Relaxed structures from a DFT study of the aqueous cleavage of the Si-O bond of SiF3-OSi(OH)3 (a cluster model of SiO2) by HF with H3PO4; 3 further explicit waters, its parts already together

They can include metastable forms and fragments. Learned potentials proposed many of the starting structures.

The reactants' complex (4 F, 13 H, 11 O, 1 P and 2 Si atoms, singlet), relaxed in B3LYP-D4 in a continuum of water:
31
pbc="F F F"
O -0.307 -2.139 -1.471
Si -1.46 -1.263 -0.754
O -1.203 -1.28 0.862
O -2.93 -1.804 -1.196
O -1.437 0.301 -1.241
Si -2.007 1.696 -1.712
F -3.546 1.535 -2.1
F -1.329 2.255 -3.028
F -2.006 2.814 -0.592
F 0.666 2.278 -1.08
O 3.589 -2.226 1.312
P 2.286 -1.359 1.009
O 2.072 -1.427 -0.487
O 1.144 -2.182 1.749
O 2.427 0.019 1.6
O -1.622 1 2.204
O 1.981 0.574 -2.057
O 0.743 1.862 1.355
H 0.623 -1.979 -1.154
H -1.443 -0.475 1.394
H -3.174 -2.729 -1.039
H 0.676 2.058 0.346
H 3.917 -2.166 2.226
H 2.04 -0.22 -1.406
H 0.226 -1.879 1.5
H -2.373 1.544 1.913
H -1.705 0.933 3.169
H 1.345 1.377 -1.608
H 1.544 0.248 -2.863
H -0.156 1.56 1.682
H 1.42 1.075 1.47

The products' complex (4 F, 13 H, 11 O, 1 P and 2 Si atoms, singlet), relaxed in B3LYP-D4 in a continuum of water:
31
pbc="F F F"
O -3.824 -0.002 0.672
Si -2.233 -0.124 0.363
O -1.315 0.828 1.349
O -1.9 0.289 -1.175
O -1.822 -1.694 0.602
Si 1.767 -1.205 2.043
F 2.176 -2.059 3.363
F 0.31 -0.738 2.818
F 3.219 -1.571 1.303
F 2.187 0.396 2.026
O 1.488 3.741 -1.413
P 1.131 2.418 -0.647
O 0.574 1.336 -1.514
O 2.536 2.089 -0.032
O 0.151 2.82 0.502
O 1.239 -1.166 -1.69
O 0.933 -1.89 0.779
O -0.95 -1.819 -2.824
H -4.269 0.858 0.619
H -0.777 0.368 2.033
H -1.031 0.733 -1.354
H -0.44 2.076 0.85
H -1.517 -1.178 -2.343
H 0.395 -1.519 -2.172
H 2.52 1.453 0.721
H 1.19 -1.505 -0.733
H 1.096 -0.165 -1.629
H -2.302 -2.229 1.253
H -0.05 -1.917 0.836
H -1.287 -2.696 -2.58
H 0.804 4.07 -2.025

An intermediate (4 F, 13 H, 11 O, 1 P and 2 Si atoms, singlet), relaxed in B3LYP-D4 in a continuum of water:
31
pbc="F F F"
O -0.047 -1.763 -1.904
Si -1.389 -1.558 -1.011
O -0.965 -1.402 0.576
O -2.249 -2.925 -1.259
O -2.291 -0.28 -1.423
Si -2.478 1.315 -1.735
F -2.871 1.815 -3.235
F -2.171 2.37 -0.51
F -4.098 1.314 -1.312
F -0.819 1.502 -2.199
O 1.345 -2.221 1.376
P 2.501 -1.365 0.776
O 2.216 -0.888 -0.617
O 2.866 -0.194 1.748
O 3.704 -2.369 0.893
O -1.32 0.959 1.813
O 1.443 1.528 -0.971
O 1.207 1.836 1.569
H 0.81 -1.465 -1.521
H -1.152 -0.547 1.051
H -3.172 -2.954 -0.966
H 1.394 2.665 2.037
H 0.41 -1.93 1.096
H 1.775 0.561 -0.91
H 2.248 0.605 1.733
H -1.813 1.572 1.236
H -1.796 0.948 2.659
H 0.552 1.523 -1.427
H 1.306 1.8 0.003
H 0.276 1.568 1.795
H 4.577 -2.021 0.638

An intermediate (4 F, 13 H, 11 O, 1 P and 2 Si atoms, singlet), relaxed in B3LYP-D4 in a continuum of water:
31
pbc="F F F"
O -3.067 -0.165 2.135
Si -1.615 -0.142 1.383
O -1.025 -1.704 1.282
O -0.535 0.647 2.32
O -1.733 0.548 -0.049
Si -2.531 0.35 -1.556
F -1.551 1.646 -2.184
F -3.784 1.401 -1.213
F -3.071 0.075 -3.131
F -3.37 -1.013 -1.022
O 1.373 -0.1 -1.269
P 1.708 1.279 -0.79
O 3.138 1.763 -1.241
O 1.774 1.414 0.768
O 0.704 2.365 -1.265
O 2.934 -0.53 2.098
O -1.071 -0.846 -2.045
O 1.424 -1.98 0.501
H -3.144 -0.602 2.996
H -1.581 -2.359 0.83
H 0.235 1.041 1.868
H -0.204 2.06 -1.582
H 0.465 -1.94 0.852
H 3.897 -0.647 2.036
H 2.314 0.72 1.266
H -0.154 -0.562 -1.777
H 2.728 -0.5 3.047
H 3.319 1.713 -2.197
H 1.447 -1.313 -0.268
H 2.017 -1.566 1.202
H -1.041 -1.052 -2.994

An intermediate (4 F, 13 H, 11 O, 1 P and 2 Si atoms, singlet), relaxed in B3LYP-D4 in a continuum of water:
31
pbc="F F F"
O -2.862 -2.136 -0.719
Si -1.483 -1.535 -0.12
O -0.123 -2.245 -0.731
O -1.577 -1.709 1.484
O -1.281 0.081 -0.474
Si -1.334 0.914 -2.163
F -0.87 2.324 -1.389
F -1.577 -0.621 -2.791
F -1.256 1.605 -3.67
F -2.954 1.209 -1.963
O 1.863 1.149 -0.068
P 1.092 1.968 0.949
O -0.251 1.397 1.335
O 0.935 3.467 0.434
O 2.039 2.132 2.207
O 0.868 -1.432 2.763
O 0.53 0.548 -2.274
O 2.07 -1.323 0.457
H -3.031 -2.008 -1.667
H -0.104 -3.21 -0.842
H -0.751 -1.628 2.019
H 1.635 2.567 2.979
H 1.343 -1.737 -0.097
H 0.938 -0.586 3.237
H 0.281 3.53 -0.289
H 0.752 -0.367 -2.518
H 1.128 -2.114 3.405
H -0.883 0.682 0.332
H 2.049 -0.309 0.232
H 1.729 -1.394 1.412
H 1.086 0.784 -1.469

An intermediate (4 F, 13 H, 11 O, 1 P and 2 Si atoms, singlet), relaxed in B3LYP-D4 in a continuum of water:
31
pbc="F F F"
O -3.439 -0.798 -0.067
Si -2.004 -0.142 0.3
O -1.591 -0.28 1.884
O -2.129 1.426 -0.076
O -0.768 -0.824 -0.589
Si 0.49 -2.293 -0.14
F 1.489 -3.554 0.286
F -0.118 -3.082 -1.488
F 0.995 -1.336 1.186
F -0.792 -2.836 0.819
O 1.732 3.325 2.279
P 1.016 2.031 1.766
O 0.463 2.249 0.397
O 2.111 0.909 1.812
O -0.087 1.709 2.833
O 1.542 0.981 -1.618
O 1.677 -1.441 -1.103
O -0.616 0.224 -3.01
H -3.573 -1.755 0.021
H -1.224 -1.134 2.172
H -1.292 1.935 0.029
H -0.696 0.953 2.583
H -1.361 0.806 -3.235
H 0.812 0.938 -2.292
H 1.779 0.009 1.536
H 1.648 -0.05 -1.331
H 1.157 1.492 -0.833
H -0.725 -0.521 -1.546
H 1.849 -1.863 -1.958
H -0.496 -0.361 -3.776
H 2.15 3.283 3.159
